Relaxed structures: amorphous Si58Ca16Ti15Al11 oxide

A learned potential made each cell by melting and quenching, and DFT then relaxed it at 0 K.

A cell of the glass, with its volume free (Al4Ca6O64Si21Ti5), relaxed in r2SCAN+rVV10:
100
Lattice="10.9472 0 0 0 10.9472 0 0 0 10.9472" pbc="T T T"
Al 6.555 2.104 0.231
O 4.042 0.237 0.426
Ti 4.479 4.435 0.419
Ti 9.696 2.692 0.629
Si 8.231 8.591 0.611
O 8.034 3.036 0.694
Si 5.679 7.283 0.727
O 9.629 7.89 0.704
Al 0.307 7.246 0.777
O 4.757 8.63 0.842
Si 2.745 1.052 1.043
O 5.288 2.696 1.308
O 7.034 0.724 1.404
O 1.672 10.809 1.411
O 0.088 5.72 1.556
O 1.27 8.256 1.822
O 10.146 1.582 2.025
O 6.203 6.62 2.062
O 7.562 8.94 2.133
O 3.146 1.846 2.398
O 3.994 4.413 2.367
Si 1.446 9.645 2.549
Si 4.417 2.851 2.676
Ti 7.065 10.718 2.804
Si 10.908 5.351 3.085
O 0.534 3.829 3.186
O 0.033 10.135 3.214
O 5.297 10.576 3.228
Si 10.211 0.621 3.322
Al 6.643 7.67 3.412
O 2.738 9.721 3.539
O 9.353 5.396 3.603
O 4.841 8.018 3.646
O 8.68 0.228 3.788
O 5.254 2.679 4.026
Si 4.283 9.516 3.96
Ca 4.571 5.759 4.089
O 0.787 6.341 4.076
O 6.94 6.123 4.347
O 0.149 1.473 4.38
Si 0.731 2.969 4.544
Si 8.273 5.395 4.803
O 7.002 8.796 4.781
O 2.218 2.998 5.08
O 8.082 3.819 5.359
Si 1.391 6.809 5.484
O 10.698 3.71 5.624
O 2.907 6.364 5.616
O 1.224 8.439 5.643
O 4.559 9.665 5.58
O 6.707 1.013 5.898
Ti 5.896 2.546 5.85
O 4.636 4.457 5.94
Si 5.836 8.686 5.997
Ca 8.304 10.317 5.981
O 8.834 6.141 6.141
Al 3.321 3.309 6.343
Si 9.315 3.275 6.321
O 9.331 1.663 6.489
O 5.317 7.242 6.491
O 10.862 10.592 6.479
O 4.35 1.942 6.717
O 0.491 6.245 6.742
Si 0.398 9.098 6.852
O 9.898 8.325 7.026
Ti 3.931 5.786 7.215
Si 9.938 6.693 7.162
O 6.636 9.366 7.239
Si 10.333 0.837 7.478
O 6.64 3.158 7.548
O 2.776 4.361 7.658
O 9.454 3.834 7.812
Ca 5.578 0.382 7.914
O 0.547 1.484 8.314
O 5.395 5.403 8.346
O 1.177 9.063 8.277
O 3.204 7.213 8.412
O 9.181 10.933 8.352
O 9.661 6.248 8.687
Ca 5.889 7.69 8.71
Si 6.323 4.144 8.766
Si 9.242 4.733 9.138
Ca 1.466 3.459 9.335
Si 2.094 8.019 9.257
O 7.67 4.805 9.433
O 5.093 9.72 9.4
O 7.087 1.106 9.725
Si 8.491 0.33 9.816
O 5.655 3.359 10.042
Ca 0.819 10.916 10.093
O 1.085 7.173 10.153
O 2.677 9.247 10.214
O 10.215 4.054 10.251
O 9.695 1.232 10.447
O 8.42 9.907 10.639
O 2.983 4.271 10.692
Si 4.189 9.708 10.699
O 1.941 1.762 10.797
O 4.913 6.189 10.802
O 7.033 7.743 10.806

A cell of the glass, with its volume free (Al4Ca6O66Si21Ti6), relaxed in r2SCAN+rVV10:
103
Lattice="11.1502 0 0 0 11.1502 0 0 0 11.1502" pbc="T T T"
O 3.94 1.812 0.249
O 7.038 4.04 0.325
Si 4.727 0.442 0.407
Si 8.114 9.241 0.543
O 9.558 8.51 0.657
Si 0.955 10.8 0.827
O 8.122 1.773 0.925
Al 5.812 5.091 0.911
O 4.236 4.258 0.961
O 1.02 3.812 1.095
Si 8.095 3.359 1.261
O 9.556 4.078 1.284
O 1.096 9.205 1.277
O 4.964 8.352 1.366
O 10.636 10.993 1.651
O 2.025 0.438 1.785
O 5.246 0.058 1.885
O 7.467 9.6 1.974
Si 10.89 3.714 2.11
Ti 10.68 8.797 2.094
O 6.386 5.711 2.433
Ti 5.113 9.584 2.693
O 10.654 2.248 2.762
Ca 2.864 4.279 2.834
O 11.092 7.2 2.767
O 7.62 3.437 2.866
O 8.221 0.535 3.223
Ti 10.186 0.576 3.26
O 0.285 4.674 3.287
Si 2.343 11.121 3.322
O 9.537 9.572 3.436
O 3.429 9.888 3.384
O 5.46 2.38 3.575
Si 7.201 4.94 3.583
Si 7.932 10.01 3.589
Si 0.675 6.193 3.792
Al 7.123 1.852 3.925
O 2.262 6.245 3.901
O 0.837 10.709 3.941
O 6.426 9.279 4.02
O 2.916 1.256 4.102
O 8.592 5.554 4.104
O 3.672 3.772 4.776
O 6.136 0.627 4.946
O 6.237 4.855 4.873
Ti 4.452 1.864 4.975
O 8.217 2.417 5.141
O 10.527 1.14 5.242
O 0.057 6.471 5.292
O 8.229 10.422 5.302
O 10.194 4.011 5.703
Si 4.859 4.438 5.669
Ti 9.536 5.793 5.694
Al 0.35 10.781 5.71
Si 9.647 2.499 5.828
O 8.495 7.514 5.857
Ca 5.903 7.709 6.1
Si 6.865 10.943 6.139
Ca 2.466 7.001 6.171
O 10.621 9.364 6.236
O 3.737 8.899 6.338
O 4.419 5.803 6.395
O 4.254 0.528 6.479
O 5.185 3.073 6.509
O 1.798 10.771 6.598
Ti 8.899 9.073 6.69
Si 3.337 10.375 6.868
O 6.655 9.589 6.955
O 7.2 0.935 7.285
O 9.569 2.203 7.42
O 9.276 5.777 7.616
O 6.635 6.622 7.996
O 9.343 10.769 8.024
Si 8.66 1.048 8.067
Ca 5.227 1.692 8.27
O 2.597 6.468 8.386
O 8.782 8.27 8.393
Si 8.124 6.768 8.51
O 3.553 10.453 8.517
Ca 4.738 5.668 8.715
Al 10.172 5.693 9.234
O 0.099 7.116 9.187
Ca 10.617 9.478 9.428
O 8.194 1.653 9.498
O 4.939 3.516 9.566
Si 1.677 7.02 9.563
O 11.098 4.376 9.824
O 4.638 8.382 9.79
Si 3.434 9.475 9.777
O 8.628 6.143 9.919
O 2.06 8.604 9.86
O 2.47 3.575 10.174
O 0.749 11.044 10.453
O 6.078 0.61 10.611
Si 1.25 4.45 10.734
Si 7.697 0.879 10.804
Si 3.947 3.311 10.796
O 1.765 6.015 10.882
O 5.457 6.294 10.884
O 7.027 8.418 10.859
O 8.448 10.6 10.861
Si 5.523 7.876 11.057
O 3.736 10.42 11.055

A cell of the glass, with its volume free (Al4Ca6O64Si21Ti5), relaxed in r2SCAN+rVV10:
100
Lattice="11.1887 0 0 0 11.1887 0 0 0 11.1887" pbc="T T T"
O 6.934 3.869 0.039
Al 1.982 0.949 0.14
O 3.656 7.118 0.07
O 1.632 10.367 0.124
Ti 2.926 8.784 0.184
O 6.291 6.887 0.461
O 10.233 9.747 0.812
O 3.497 1.129 0.916
O 7.874 1.255 0.862
O 9.383 4.117 0.902
O 4.749 4.839 0.943
O 0.377 0.995 1.008
O 1.349 8.056 1.017
O 7.796 9.062 0.973
Si 0.391 10.515 1.181
Si 6.064 4.023 1.416
O 0.079 5.756 1.541
Si 7.287 7.632 1.471
O 3.93 9.522 1.463
O 8.747 6.779 1.635
Si 9.701 5.47 1.786
O 5.832 2.533 2.004
Ti 4.298 0.014 2.06
Ca 9.933 2.104 2.051
Si 1.096 6.918 2.114
Si 6.965 1.367 2.246
O 6.093 0.042 2.474
O 6.915 4.838 2.528
O 2.503 6.379 2.73
O 0.633 10.251 2.76
O 6.717 7.922 2.977
Ca 9.655 8.894 2.95
O 8.083 1.702 3.34
O 9.45 4.894 3.301
O 0.254 7.45 3.425
O 3.366 0.157 3.587
Al 1.988 10.271 3.868
O 2.758 8.752 4.038
O 10.695 2.585 4.111
Si 3.034 7.188 4.068
O 4.604 6.823 4.208
Ti 7.424 4.726 4.319
Si 6.067 7.483 4.416
Si 10.127 4.005 4.55
O 9.308 10.242 4.743
O 6.061 3.824 4.937
O 7.093 6.36 4.98
O 0.075 5.007 5.101
O 9.698 7.669 5.162
Ca 9.101 1.246 5.35
O 2.136 6.591 5.299
Ti 0.216 6.855 5.314
O 8.743 3.809 5.369
O 1.561 11.044 5.377
O 5.927 8.715 5.467
O 3.798 2.811 5.614
Ca 3.649 0.643 5.908
Si 9.62 9.145 5.876
Ca 2.129 4.279 6.048
Si 5.191 3.345 6.21
O 0.021 9.204 6.357
Si 0.692 10.671 6.691
O 10.732 0.552 7.013
O 6.045 2.235 7.007
Si 5.577 9.144 7.015
O 8.637 9.267 7.132
O 5.746 10.747 7.147
O 4.818 4.654 7.153
O 0.349 6.568 7.188
O 3.958 8.892 7.268
O 1.781 2.647 7.516
O 8.682 6.68 7.606
O 10.231 4.036 7.744
O 1.84 10.432 7.846
O 6.478 8.27 8.047
O 2.669 5.633 8.139
Al 5.647 0.993 8.18
Si 8.116 8.084 8.161
O 3.886 1.13 8.279
Ti 9.951 5.582 8.436
Si 2.854 9.276 8.417
Si 1.35 6.549 8.497
Ca 10.958 2.137 8.578
Si 4.088 4.913 8.579
Si 2.795 2.254 8.697
O 1.891 8.026 8.829
O 3.671 3.514 9.27
O 6.551 1.123 9.642
O 5.022 5.733 9.594
O 0.322 5.931 9.554
O 8.704 8.343 9.629
O 8.774 5.216 9.834
O 3.581 9.623 9.807
O 1.75 1.78 9.861
O 8.859 2.51 10.054
O 8.872 11.082 10.067
Si 7.946 1.141 10.404
Si 8.45 3.967 10.717
Al 8.89 9.526 10.858
Si 4.918 6.152 11.168

A cell of the glass, with its volume free (Al4Ca5O65Si21Ti6), relaxed in r2SCAN+rVV10:
101
Lattice="11.1148 0 0 0 11.1148 0 0 0 11.1148" pbc="T T T"
O 10.392 0.535 0.238
Si 9.504 3.493 0.154
O 10.425 7.526 0.218
O 9.632 5.122 0.311
Al 6.318 1.108 0.48
O 5.933 2.799 0.56
Si 2.141 4.775 0.562
Si 3.606 0.693 0.914
O 3.178 10.263 0.972
O 9.052 9.519 1.146
O 7.787 0.64 1.226
Si 1.778 9.501 1.208
Si 9.261 0.046 1.278
O 2.188 7.959 1.292
O 1.224 3.825 1.539
O 3.121 5.603 1.549
O 2.476 1.574 1.592
O 5.041 0.639 1.733
O 9.57 3.005 1.721
Si 2.646 6.879 2.398
Si 1.903 2.744 2.517
O 1.084 10.051 2.577
O 9.675 0.328 2.845
Al 10.033 2.032 3.107
O 1.319 6.569 3.282
O 3.866 7.386 3.3
Ca 7.902 9.458 3.272
Al 4.917 0.013 3.427
O 0.725 1.931 3.374
O 3.04 3.39 3.413
O 5.524 9.453 3.422
Ca 9.215 5.143 3.584
O 8.142 7.288 3.695
O 3.211 0.222 3.794
Ti 1.493 0.11 3.902
Si 4.75 8.29 4.294
O 5.966 0.807 4.507
O 9.374 2.894 4.494
Si 1.157 6.16 4.861
Si 3.342 3.882 4.954
O 5.835 7.348 5.046
O 10.806 5.563 5.101
Si 7.4 6.875 5.073
O 2.412 5.216 5.219
O 4.852 4.067 5.316
O 3.777 9.049 5.344
O 7.757 5.339 5.414
O 1.237 10.429 5.517
O 7.625 10.231 5.578
O 1.303 7.547 5.741
O 2.584 2.676 5.789
Si 6.684 0.488 5.896
O 10.293 0.98 5.974
Si 9.242 2.216 5.989
O 7.683 1.75 6.205
O 8.076 7.698 6.33
Ti 2.275 8.873 6.417
Si 8.211 9.245 6.79
O 9.815 9.455 6.792
Ca 6.308 4.239 6.885
Ti 11.041 10.7 7.015
Ca 9.67 5.62 7.142
O 5.771 0.191 7.181
O 9.511 3.147 7.305
Si 2.443 2.791 7.392
O 3.195 7.872 7.689
O 0.954 2.995 7.85
O 1.204 9.592 7.847
O 3.308 4.102 7.864
O 3.118 1.464 8.004
O 7.481 9.563 8.147
O 5.262 5.992 8.164
O 7.847 5.721 8.451
O 10.606 0.614 8.625
Al 10.631 2.445 8.569
Si 4.341 7.263 8.624
Ti 5.802 10.257 8.758
O 3.879 10.288 8.944
O 10.701 6.326 9.026
O 5.687 3.551 9.164
O 5.524 8.24 9.152
Si 3.061 0.517 9.299
Ti 4.133 4.657 9.32
Ti 6.91 6.663 9.515
Ca 1.466 7.802 9.463
O 3.467 6.487 9.765
O 9.981 9.642 9.765
O 1.545 0.461 9.857
O 6.282 0.104 10.141
Si 0.042 10.851 10.101
O 10.587 3.021 10.195
O 8.01 7.853 10.417
O 3.887 1.216 10.547
O 8.09 3.274 10.485
Si 6.542 3.763 10.561
O 3.068 3.968 10.643
Si 10.639 6.083 10.608
O 6.337 5.385 10.769
Si 9.334 8.638 10.869
O 1.085 5.753 10.963
O 0.896 9.601 10.99

A cell of the glass, with its volume free (Al4Ca6O64Si21Ti5), relaxed in r2SCAN+rVV10:
100
Lattice="10.7981 0 0 0 10.7981 0 0 0 10.7981" pbc="T T T"
O 10.537 9.816 0.125
Al 7.393 10.622 0.217
O 8.055 8.977 0.291
O 4.616 5.785 0.677
Si 9.582 8.601 0.697
O 1.583 5.165 0.774
O 2.758 10.164 0.861
O 10.26 1.637 0.986
Si 3.23 0.921 1.13
Si 3.423 8.666 1.101
O 1.989 1.924 1.379
O 7.223 0.826 1.611
O 2.402 7.517 1.566
O 4.891 3.487 2.043
Si 5.236 5.067 1.977
O 6.884 5.182 2.078
O 4.688 8.884 2.082
O 9.792 8.54 2.281
Al 0.484 1.671 2.41
Ca 0.695 6.355 2.45
O 6.915 7.683 2.397
O 4.142 1.026 2.458
O 0.837 0.111 3.055
Si 7.536 6.282 3.094
Si 5.882 8.721 3.138
Si 7.145 0.802 3.205
Si 4.673 2.377 3.191
O 4.589 5.854 3.262
O 9.134 6.37 3.334
O 10.793 2.974 3.478
O 6.418 10.17 3.571
O 8.555 0.977 3.936
O 6.06 1.877 3.905
O 0.841 8.226 4.054
Ti 9.585 8.104 4.16
O 3.654 3.013 4.275
Si 0.952 9.875 4.255
O 1.188 5.171 4.383
O 6.867 6.115 4.542
O 5.479 8.076 4.571
Si 5.199 6.224 4.731
O 8.035 8.698 4.737
Si 0.487 3.779 4.781
O 2.395 10.104 4.972
O 10.323 9.999 5.111
Al 9.07 0.42 5.501
O 1.453 2.64 5.555
O 5.241 4.746 5.568
O 3.877 6.746 5.667
Si 3.032 2.936 5.774
Ca 1.489 6.843 5.831
O 9.969 7.343 5.944
Ti 6.674 9.147 6.013
O 10.277 4.207 6.062
O 5.062 10.313 6.101
O 7.363 0.231 6.175
O 3.851 1.677 6.431
Ti 5.761 1.19 6.519
O 6.826 2.801 6.482
Ti 3.125 10.412 6.612
O 2.964 4.19 6.843
Si 6.164 4.254 6.761
O 9.711 1.294 6.883
Si 4.171 7.502 7.097
O 7.23 5.384 7.181
O 5.682 8.056 7.206
O 2.911 8.533 7.171
O 8.145 8.955 7.249
O 1.594 0.23 7.271
Si 9.386 7.971 7.31
Al 0.427 1.405 7.718
Si 10.476 4.307 7.666
O 5.221 3.991 8.086
O 0.588 3.1 8.209
Si 3.772 4.706 8.186
O 0.371 5.683 8.229
O 3.974 6.328 8.196
O 10.708 8.38 8.245
Ca 8.082 1.984 8.279
O 5.849 1.22 8.39
O 9.006 6.787 8.418
O 9.035 4.193 8.51
Si 7.975 5.516 8.613
O 3.766 10.497 8.557
Si 0.07 7.014 9.241
Ca 1.871 9.506 9.296
O 0.438 0.925 9.447
Si 4.856 0.418 9.461
O 2.989 4.501 9.558
O 1.617 7.219 9.693
O 7.128 5.704 9.895
O 8.616 0.64 10.006
O 5.868 10.26 10.279
Ca 1.404 3.209 10.419
O 3.892 8.12 10.456
Si 10.149 0.581 10.589
O 4.027 1.363 10.552
Ca 6.12 7.525 10.637
O 10.096 7.225 10.72
Ti 2.804 6.171 10.792

A cell of the glass, with its volume free (Al4Ca6O64Si21Ti5), relaxed in r2SCAN+rVV10:
100
Lattice="11.2069 0 0 0 11.2069 0 0 0 11.2069" pbc="T T T"
O 0.037 8.635 0.083
O 8.191 1.985 0.399
Si 1.636 8.767 0.458
O 9.24 4.331 0.654
O 5.765 4.851 0.709
Ca 9.088 8.7 0.689
Ca 2.446 5.282 0.778
Al 9.646 1.026 0.914
Si 10.558 5.188 0.919
O 2.224 7.378 0.933
Si 3.494 1.748 1.115
O 4.887 2.558 1.519
O 10.178 6.616 1.541
O 1.768 10.019 1.478
O 2.177 2.511 1.663
O 0.459 4.375 1.83
O 8.777 10.917 1.775
O 3.882 0.359 1.862
O 10.671 1.93 1.948
Ca 6.533 0.919 2.008
Si 5.345 4.06 2.037
Si 0.697 2.817 2.333
Si 2.875 10.479 2.546
O 3.971 4.708 2.661
O 8.992 8.468 2.883
O 3.828 9.264 2.95
O 6.469 3.819 3.169
O 8.541 5.38 3.156
Al 9.498 6.817 3.171
Al 9.211 10.114 3.393
O 10.678 10.879 3.847
O 2.121 11.184 3.769
O 0.885 2.75 3.922
O 3.953 6.898 3.907
O 6.12 0.281 4.064
Si 7.598 4.61 4.171
Si 3.673 5.35 4.169
Si 4.344 8.415 4.215
O 5.923 8.753 4.361
O 2.149 4.922 4.568
O 10.502 6.685 4.56
Si 0.816 10.825 4.675
O 8.18 10.309 4.795
Si 6.564 10.16 4.881
Si 1.853 3.369 5.044
O 6.942 5.841 5.053
O 8.168 3.499 5.185
O 0.993 9.293 5.211
O 3.27 2.644 5.263
O 4.664 4.797 5.28
O 3.572 8.851 5.56
Ca 7.559 1.459 5.705
O 0.903 0.596 5.946
Ti 10.915 6.869 6.247
Si 2.099 8.617 6.168
O 1.606 7.076 6.36
O 1.047 3.182 6.471
Ti 4.491 3.397 6.527
O 6.226 10.28 6.484
Si 6.42 5.833 6.584
O 5.444 1.818 6.805
O 5.245 6.912 6.916
Si 1.133 1.643 7.127
O 9.917 8.22 7.052
O 6.157 4.38 7.246
O 10.585 5.45 7.257
O 7.736 6.38 7.465
Ca 8.63 4.052 7.64
O 2.135 9.334 7.627
O 3.366 3.943 7.803
O 7.712 1.961 7.936
O 2.493 1.478 7.998
O 11.048 1.514 8.101
Si 6.242 9.968 8.08
Ca 1.474 5.209 8.202
Ti 8.65 7.797 8.202
Si 6.172 1.693 8.292
Si 4.845 7.296 8.444
O 7.677 9.309 8.473
O 5.161 8.877 8.619
O 3.25 7.154 8.702
O 5.977 0.156 8.853
O 0.827 7.421 8.943
Si 2.146 8.364 8.913
O 5.279 2.66 9.286
Ti 3.085 2.618 9.357
O 5.551 6.262 9.473
Si 11.021 2.077 9.626
O 9.753 3.14 9.646
O 1.208 2.977 9.767
O 7.395 4.076 9.944
O 9.279 7.42 9.888
Ti 5.52 4.523 10.08
O 2.359 9.219 10.25
Al 10.971 7.207 10.275
O 3.645 4.252 10.353
O 10.658 0.925 10.687
O 3.373 1.468 10.764
Si 8.559 3.352 10.775
O 0.201 5.571 10.774
